Relaxed structures from a DFT study of the aqueous cleavage of the Si-C bond of Si(OH)3-C≡CH (a cluster model of a low-k film, as made or after a plasma) by acid hydrolysis with H3O⁺; 3 further explicit waters

They can include metastable forms and fragments. Learned potentials proposed many of the starting structures.

The reactants' complex (2 C, 13 H, 7 O and 1 Si atoms, charge +1, singlet), relaxed in B3LYP-D4 in a continuum of water:
23
pbc="F F F"
C -1.291 -4.006 1.963
C -0.95 -2.95 1.458
Si -0.408 -1.381 0.723
O 1.114 -1.531 0.111
O -1.511 -0.945 -0.374
O -0.307 -0.201 1.864
O 2.617 0.737 -0.412
O -0.508 2.487 1.303
O 0.685 2.312 -0.939
O -0.974 0.843 -2.358
H -1.595 -4.94 2.409
H 1.319 -2.26 -0.497
H -1.312 -0.292 -1.092
H 0.312 -0.305 2.605
H 3.215 0.587 -1.161
H 2.174 -0.128 -0.246
H 1.495 1.696 -0.754
H -0.534 1.539 1.576
H -1.435 2.762 1.223
H 0.186 2.431 -0.039
H 0.062 1.795 -1.54
H -1.764 1.315 -2.671
H -0.587 0.435 -3.151

The products' complex (2 C, 13 H, 7 O and 1 Si atoms, charge +1, singlet), relaxed in B3LYP-D4 in a continuum of water:
23
pbc="F F F"
C -1.41 -2.281 -1.398
C -1.173 -2.643 -0.265
Si 1.94 -0.343 -0.612
O 0.866 0.733 -1.274
O 3.478 0.134 -0.88
O 1.899 -1.803 -1.333
O 1.52 -0.478 0.947
O -2.907 0.165 0.309
O 0.396 1.623 2.342
O -1.01 1.848 0.155
H -1.622 -1.963 -2.407
H 1 1.05 -2.181
H 3.772 0.993 -0.542
H 1.054 -2.283 -1.306
H 1.174 0.285 1.467
H 0.961 2.379 2.575
H -0.961 -2.967 0.742
H -2.56 -0.683 -0.027
H -3.668 0.373 -0.258
H -0.551 1.848 1.057
H -0.067 1.379 3.161
H -1.803 1.183 0.206
H -0.328 1.451 -0.478

An intermediate (2 C, 13 H, 7 O and 1 Si atoms, charge +1, singlet), relaxed in B3LYP-D4 in a continuum of water:
23
pbc="F F F"
C -2.353 -0.15 1.347
C -1.412 -0.154 0.573
Si 0.006 -0.13 -0.58
O 1.434 -0.718 -0.05
O -0.516 -2.085 -1.103
O -0.303 0.251 -2.146
O 1.327 -3.476 0.226
O 0.516 1.548 -0.251
O -1.008 3.495 -0.961
O 1.521 2.156 2.037
H -3.186 -0.148 2.033
H 1.548 -1.682 0.096
H -1.454 -2.319 -1.009
H -0.622 -0.464 -2.715
H 1.156 -3.872 1.096
H 1.922 -4.09 -0.232
H 0.01 -2.791 -0.641
H 0.919 1.77 0.661
H -0.091 2.314 -0.546
H -1.944 3.275 -0.827
H -0.931 3.692 -1.909
H 2.432 1.834 2.136
H 1.029 1.742 2.765

An intermediate (2 C, 13 H, 7 O and 1 Si atoms, charge +1, singlet), relaxed in B3LYP-D4 in a continuum of water:
23
pbc="F F F"
C 1.651 -1.711 -3.617
C 1.055 -1.082 -2.756
Si 0.123 -0.1 -1.429
O -0.849 0.92 -0.076
O 0.868 -0.878 -0.117
O 0.7 1.405 -1.848
O -1.409 -0.604 -1.845
O -2.148 -0.562 1.853
O 0.428 -0.494 2.344
O 0.64 2.09 1.92
H 2.176 -2.266 -4.377
H -0.3 1.473 0.534
H 1.517 -1.557 -0.357
H 1.34 1.393 -2.574
H 0.676 -0.721 1.362
H -2.788 -0.125 2.438
H -1.428 -1.245 -2.57
H -1.449 0.398 0.511
H -2.541 -1.421 1.627
H 0.581 0.502 2.387
H -0.576 -0.598 2.35
H 0.208 2.739 2.5
H 1.526 2.445 1.74
